Relaxed point defects in GaGePt2Se8 (C2/m)

Each is one defect in a periodic cell, named by the atoms that it adds and removes. Nearby atoms may have rearranged, and its site needn't be the most stable one. Unless it was free, the lattice is the bulk crystal's, which may come from another functional.

One Se vacancy (Ga6Ge6Pt12Se47, net moment 2.9 μB), relaxed in r2SCAN+D4:
71
Lattice="0 11.0107 0 3.5277 -16.516 11.3885 6.1251 49.548 -23.5018" pbc="T T T"
Ge 6.115 55.053 -20.64
Ge 6.072 47.508 -20.361
Ge 6.066 51.588 -20.373
Se 5.15 49.551 -19.153
Se 5.008 42.285 -19.035
Se 5.011 45.796 -19.029
Se 7.399 38.536 -16.277
Se 7.382 42.195 -16.311
Se 7.385 45.891 -16.306
Se 4.206 36.697 -15.991
Se 4.196 40.38 -15.982
Se 4.163 44.04 -15.922
Pt 6.502 44.043 -14.859
Pt 6.503 36.704 -14.833
Pt 6.501 40.371 -14.837
Se 8.678 36.696 -13.623
Se 8.677 40.38 -13.629
Se 8.679 44.042 -13.644
Se 5.687 31.212 -13.342
Se 5.681 34.85 -13.34
Se 5.641 38.539 -13.326
Se 4.483 25.43 -10.642
Se 4.486 29.661 -10.624
Se 7.487 38.54 -10.507
Se 7.563 31.196 -10.431
Se 4.466 32.997 -10.448
Se 7.551 34.864 -10.437
Ga 2.678 25.601 -9.148
Pt 6.459 25.667 -9.114
Pt 6.463 29.388 -9.106
Ga 2.672 29.452 -9.137
Pt 6.553 33.027 -9.064
Ga 2.622 22.019 -8.946
Se 5.564 23.838 -7.66
Se 3.128 27.527 -7.666
Se 5.551 27.525 -7.687
Se 5.582 31.212 -7.64
Se 4.058 20.175 -4.591
Se 4.083 23.867 -4.564
Se 4.199 16.518 -4.392
Pt 3.122 11.007 -3.203
Ga 7.062 22.019 -3.184
Pt 3.155 14.664 -3.12
Ga 7.051 14.659 -3.106
Pt 3.148 18.373 -3.128
Ga 7.055 18.376 -3.121
Se 2.124 9.203 -1.78
Se 5.175 10.964 -1.756
Se 2.136 12.816 -1.775
Se 5.207 14.512 -1.663
Se 2.174 16.519 -1.724
Se 5.201 18.563 -1.682
Se 4.039 5.508 1.189
Se 3.99 9.263 1.258
Se 3.992 12.756 1.254
Se 1.011 3.617 1.426
Se 1.013 7.397 1.433
Pt 3.113 0 2.72
Pt 3.16 3.656 2.678
Pt 3.163 7.355 2.684
Se 5.46 3.626 3.822
Se 5.47 7.385 3.817
Se 2.238 -1.806 4.101
Se 2.232 1.808 4.093
Se 2.225 5.504 4.089
Se 4.531 -5.501 6.846
Se 4.581 -1.806 6.885
Se 4.575 1.802 6.879
Ge 3.522 -7.347 8.335
Ge 3.529 -3.662 8.343
Ge 3.554 -11.011 8.38
